Relaxed structures: SrIr2As2

In SrIr2As2, every Sr atom was replaced by Ca, Rb or Ba. Each began in the structure of SrIr2As2, and the atoms and the lattice relaxed within its symmetry.

SrIr2As2 (I4/mmm), relaxed in vdW-DF3-opt2 (Quantum ESPRESSO):
{"group": "I4/mmm", "cell": {"a": 4.069, "c": 12.125}, "sites": [["As", "4e", 0, 0, 0.3672], ["Ir", "4d", 0, 0.5, 0.25], ["Sr", "2a", 0, 0, 0]]}

SrIr2As2 (I4/mmm), relaxed in HISS (our DFT code):
{"group": "I4/mmm", "cell": {"a": 4.024, "c": 12.22}, "sites": [["As", "4e", 0, 0, 0.3624], ["Ir", "4d", 0, 0.5, 0.25], ["Sr", "2a", 0, 0, 0]]}

SrIr2As2 (I4/mmm), relaxed in rev-vdW-DF2 (CP2K):
{"group": "I4/mmm", "cell": {"a": 4.08, "c": 12.205}, "sites": [["As", "4e", 0, 0, 0.3671], ["Ir", "4d", 0, 0.5, 0.25], ["Sr", "2a", 0, 0, 0]]}

CaIr2As2 (I4/mmm), unstable to distortion according to a learned potential, relaxed in AM05 (VASP):
{"group": "I4/mmm", "cell": {"a": 4.015, "c": 11.584}, "sites": [["As", "4e", 0, 0, 0.3715], ["Ca", "2a", 0, 0, 0], ["Ir", "4d", 0, 0.5, 0.25]]}

CaIr2As2 (I4/mmm), unstable to distortion according to a learned potential, relaxed in HSE06 (our DFT code):
{"group": "I4/mmm", "cell": {"a": 4.021, "c": 11.688}, "sites": [["As", "4e", 0, 0, 0.3694], ["Ca", "2a", 0, 0, 0], ["Ir", "4d", 0, 0.5, 0.25]]}

RbIr2As2 (I4/mmm), relaxed in r2SCAN (our DFT code):
{"group": "I4/mmm", "cell": {"a": 4.026, "c": 14.034}, "sites": [["As", "4e", 0, 0, 0.3487], ["Ir", "4d", 0, 0.5, 0.25], ["Rb", "2a", 0, 0, 0]]}

RbIr2As2 (I4/mmm), relaxed in PBEsol (our DFT code):
{"group": "I4/mmm", "cell": {"a": 4.005, "c": 13.778}, "sites": [["As", "4e", 0, 0, 0.3512], ["Ir", "4d", 0, 0.5, 0.25], ["Rb", "2a", 0, 0, 0]]}

RbIr2As2 (I4/mmm), relaxed in AM05 (VASP):
{"group": "I4/mmm", "cell": {"a": 4.006, "c": 13.971}, "sites": [["As", "4e", 0, 0, 0.3497], ["Ir", "4d", 0, 0.5, 0.25], ["Rb", "2a", 0, 0, 0]]}

RbIr2As2 (I4/mmm), relaxed in HSE06 (our DFT code):
{"group": "I4/mmm", "cell": {"a": 4.015, "c": 14.12}, "sites": [["As", "4e", 0, 0, 0.3471], ["Ir", "4d", 0, 0.5, 0.25], ["Rb", "2a", 0, 0, 0]]}

BaIr2As2 (I4/mmm), relaxed in AM05 (VASP):
{"group": "I4/mmm", "cell": {"a": 4.041, "c": 12.766}, "sites": [["As", "4e", 0, 0, 0.359], ["Ba", "2a", 0, 0, 0], ["Ir", "4d", 0, 0.5, 0.25]]}

BaIr2As2 (I4/mmm), relaxed in vdW-DF3-opt2 (Quantum ESPRESSO):
{"group": "I4/mmm", "cell": {"a": 4.084, "c": 12.826}, "sites": [["As", "4e", 0, 0, 0.3598], ["Ba", "2a", 0, 0, 0], ["Ir", "4d", 0, 0.5, 0.25]]}

BaIr2As2 (I4/mmm), relaxed in HISS (our DFT code):
{"group": "I4/mmm", "cell": {"a": 4.035, "c": 12.937}, "sites": [["As", "4e", 0, 0, 0.3553], ["Ba", "2a", 0, 0, 0], ["Ir", "4d", 0, 0.5, 0.25]]}

BaIr2As2 (I4/mmm), relaxed in HSE06 (our DFT code):
{"group": "I4/mmm", "cell": {"a": 4.05, "c": 12.938}, "sites": [["As", "4e", 0, 0, 0.3563], ["Ba", "2a", 0, 0, 0], ["Ir", "4d", 0, 0.5, 0.25]]}

BaIr2As2 (I4/mmm), relaxed in rev-vdW-DF2 (CP2K):
{"group": "I4/mmm", "cell": {"a": 4.1, "c": 12.935}, "sites": [["As", "4e", 0, 0, 0.3594], ["Ba", "2a", 0, 0, 0], ["Ir", "4d", 0, 0.5, 0.25]]}

CaIr2As2 (I4/mmm), held on the lattice of SrIr2As2, relaxed in r2SCAN (our DFT code):
{"group": "I4/mmm", "cell": {"a": 4.052, "c": 12.276}, "sites": [["As", "4e", 0, 0, 0.3653], ["Ca", "2a", 0, 0, 0], ["Ir", "4d", 0, 0.5, 0.25]]}

CaIr2As2 (I4/mmm), held on the lattice of SrIr2As2, relaxed in PBEsol (our DFT code):
{"group": "I4/mmm", "cell": {"a": 4.034, "c": 12.058}, "sites": [["As", "4e", 0, 0, 0.3679], ["Ca", "2a", 0, 0, 0], ["Ir", "4d", 0, 0.5, 0.25]]}

CaIr2As2 (I4/mmm), held on the lattice of SrIr2As2, relaxed in AM05 (VASP):
{"group": "I4/mmm", "cell": {"a": 4.033, "c": 12.093}, "sites": [["As", "4e", 0, 0, 0.3675], ["Ca", "2a", 0, 0, 0], ["Ir", "4d", 0, 0.5, 0.25]]}

CaIr2As2 (I4/mmm), held on the lattice of SrIr2As2, relaxed in HSE06 (our DFT code):
{"group": "I4/mmm", "cell": {"a": 4.039, "c": 12.223}, "sites": [["As", "4e", 0, 0, 0.3649], ["Ca", "2a", 0, 0, 0], ["Ir", "4d", 0, 0.5, 0.25]]}
